Relaxed structures from a DFT study of the etch step (*CH2)2(*O)SiF + HF(g) + NH3(g) → (*CH2)(*O)SiF2 + *CH3 + NH3(g) (HF breaking the Si-C back bond, with NH3 as the proton's relay; CH2 in place of two of the site's O neighbours) on α-cristobalite SiO2(101) with 4.9 single silanols per nm²

They can include metastable forms and reference structures, such as a clean host or a free molecule. Learned potentials proposed many of the starting structures, and made any amorphous part.

A slab (C2F2H20O61Si32), relaxed in r2SCAN+rVV10 with the first 40 atoms held:
117
Lattice="12.8567 0 0 -2.0524 12.6918 0 0 0 25" pbc="T T F"
H 7.08 2.814 6
H 3.353 5.987 6
H -0.375 9.16 6
H 8.755 12.333 6
H 1.73 0.184 6.474
H 10.859 3.357 6.474
H 7.132 6.53 6.474
H 3.405 9.703 6.474
O 5.86 1.102 7.332
O 2.133 4.275 7.332
O 11.262 7.448 7.332
O 7.535 10.621 7.332
Si 6.589 2.542 7.355
Si 2.862 5.715 7.355
Si -0.866 8.888 7.355
Si 8.264 12.061 7.355
Si 2.254 0.294 7.843
O 9.266 0.518 7.774
Si 11.383 3.467 7.843
O 5.539 3.691 7.774
Si 7.656 6.64 7.843
O 1.812 6.864 7.774
Si 3.929 9.813 7.843
O 10.942 10.037 7.774
O 0 2.816 7.898
O 9.129 5.989 7.898
O 5.402 9.162 7.898
O 1.675 12.335 7.898
Si 5.232 0.017 8.345
O 2.383 1.84 8.29
Si 1.505 3.19 8.345
O 11.512 5.013 8.29
Si 10.634 6.363 8.345
O 7.785 8.186 8.29
Si 6.907 9.536 8.345
O 4.058 11.358 8.29
O 7.806 2.577 8.414
O 4.078 5.75 8.414
O 0.351 8.923 8.414
O 9.48 12.096 8.414
O 10.408 2.656 8.85
Si 10.77 11.238 8.842
Si 9.097 1.709 8.862
Si 5.38 4.892 8.853
O 6.679 5.849 8.859
Si 1.65 8.06 8.852
O 2.951 9.022 8.867
O -0.775 12.185 8.868
O 1.603 3.924 9.777
O 10.731 7.057 9.797
O 6.885 10.188 9.828
O 5.226 0.577 9.868
O 1.485 7.438 10.336
O 10.474 10.673 10.322
O 8.908 1.152 10.382
O 5.242 4.295 10.352
O 9.111 5.605 11.208
Si 10.074 6.892 11.248
O 5.734 8.312 11.235
O 0.528 2.182 11.306
Si 1.098 3.682 11.277
Si 6.319 9.817 11.287
Si 4.598 0.388 11.354
O 1.749 11.669 11.438
O 11.197 0.835 11.61
O 3.562 1.617 11.626
O 9.176 8.172 11.599
Si 9.752 1.57 11.722
O 9.906 3.193 11.704
O -0.045 4.753 11.655
O -0.341 10.052 11.798
Si -1.744 10.835 11.793
O 5.137 10.824 11.753
Si 5.845 4.426 11.853
Si 2.023 7.643 11.851
O 7.345 3.825 11.976
O 3.517 7.058 12.026
H 6.727 1.112 12.201
Si 12.669 1.076 12.208
Si 8.869 4.339 12.177
O 2.059 9.203 12.227
O -1.436 12.379 12.155
O 2.313 3.822 12.334
O 5.89 5.961 12.328
O 11.237 6.759 12.366
Si 5.068 7.348 12.365
O 7.497 10.01 12.377
Si 1.109 10.498 12.361
C 5.952 0.47 12.627
Si 3.493 2.786 12.752
O 4.9 3.567 12.841
Si -0.299 5.914 12.752
O 1.007 6.856 12.843
Si 8.839 9.218 12.778
O 10.082 10.249 12.899
Si 4.599 11.544 13.085
C 9.175 1.162 13.415
H 5.575 0.966 13.528
H 9.289 0.111 13.658
H 8.185 1.503 13.707
O -0.156 1.661 13.742
O 9.109 4.733 13.736
O 5.179 8.053 13.819
F 3.466 10.707 13.821
O 0.826 10.987 13.884
H 9.888 1.719 14.034
H 10.029 4.8 14.027
O 3.228 2.169 14.229
O -0.697 5.258 14.194
H 6.058 8.148 14.204
O 8.487 8.483 14.184
F 5.703 11.523 14.218
H 2.407 1.682 14.343
H 12.419 1.057 14.434
H 9.063 7.785 14.502
H 1.592 11.02 14.461
H -0.112 4.585 14.551

A slab (C2F2H20O61Si32), relaxed in r2SCAN+rVV10 with the first 40 atoms held:
117
Lattice="12.8567 0 0 -2.0524 12.6918 0 0 0 25" pbc="T T F"
H 7.08 2.814 6
H 3.353 5.987 6
H -0.375 9.16 6
H 8.755 12.333 6
H 1.73 0.184 6.474
H 10.859 3.357 6.474
H 7.132 6.53 6.474
H 3.405 9.703 6.474
O 5.86 1.102 7.332
O 2.133 4.275 7.332
O 11.262 7.448 7.332
O 7.535 10.621 7.332
Si 6.589 2.542 7.355
Si 2.862 5.715 7.355
Si -0.866 8.888 7.355
Si 8.264 12.061 7.355
Si 2.254 0.295 7.843
O 9.267 0.518 7.774
Si 11.383 3.467 7.843
O 5.539 3.691 7.774
Si 7.656 6.64 7.843
O 1.812 6.864 7.774
Si 3.929 9.813 7.843
O 10.941 10.037 7.774
O 0 2.816 7.898
O 9.129 5.989 7.898
O 5.402 9.162 7.898
O 1.675 12.335 7.898
Si 5.232 0.017 8.345
O 2.383 1.84 8.29
Si 1.505 3.19 8.345
O 11.512 5.013 8.29
Si 10.634 6.363 8.345
O 7.785 8.186 8.29
Si 6.907 9.536 8.345
O 4.058 11.358 8.29
O 7.806 2.577 8.414
O 4.078 5.75 8.414
O 0.351 8.923 8.414
O 9.481 12.096 8.414
O 10.41 2.655 8.847
Si 10.773 11.242 8.846
Si 9.098 1.711 8.866
Si 5.375 4.89 8.854
O 6.678 5.844 8.861
Si 1.647 8.062 8.85
O 2.954 9.016 8.87
O -0.769 12.182 8.864
O 1.641 3.958 9.756
O 10.699 7.029 9.81
O 5.272 0.57 9.868
O 6.882 10.132 9.851
O 5.19 4.292 10.35
O 1.427 7.48 10.344
O 10.493 10.72 10.345
O 8.914 1.169 10.393
O 0.5 2.134 11.103
Si 1.068 3.636 11.214
O 1.735 11.556 11.239
Si 4.579 0.285 11.302
O 8.977 5.684 11.256
Si 10.036 6.9 11.269
O 5.701 8.235 11.266
Si 6.315 9.733 11.303
O 3.512 1.484 11.571
O -0.083 4.69 11.595
O 9.238 8.243 11.617
O 11.152 0.935 11.731
O 9.833 3.277 11.678
O 5.127 10.751 11.75
Si 9.696 1.652 11.753
Si 11.067 10.915 11.84
Si 5.75 4.364 11.87
Si 1.927 7.616 11.875
O -0.399 10.102 11.921
O 7.263 3.809 11.974
O 3.431 7.055 12.012
Si 12.664 1.172 12.195
Si 8.767 4.384 12.19
O -1.46 12.456 12.198
H 6.63 0.993 12.312
O 2.252 3.713 12.318
Si 1.099 10.529 12.318
O 5.745 5.88 12.411
O 11.199 6.674 12.366
Si 4.984 7.293 12.385
O 1.947 9.16 12.354
O 7.454 9.923 12.421
C 5.846 0.316 12.669
Si 3.404 2.644 12.697
Si -0.355 5.802 12.74
O 4.812 3.43 12.81
O 0.935 6.776 12.837
Si 8.856 9.236 12.835
O 10.016 10.356 12.926
Si 4.607 11.437 13.102
C 9.06 1.284 13.43
H 5.431 0.776 13.57
H 9.18 0.241 13.697
H 8.06 1.628 13.685
O -0.119 1.899 13.661
O 1.098 11.331 13.75
O 8.95 4.722 13.763
O 5.188 7.944 13.86
F 3.636 10.431 13.883
H 3.058 0.979 14.143
H 9.755 1.849 14.063
H 0.751 1.869 14.085
O 2.947 1.937 14.101
H 9.832 4.965 14.074
O -0.703 5.06 14.144
H -0.465 4.126 14.2
H 4.571 8.621 14.152
F 5.74 11.531 14.2
O 8.749 8.504 14.267
H 7.908 8.1 14.501
H 1.459 10.856 14.501
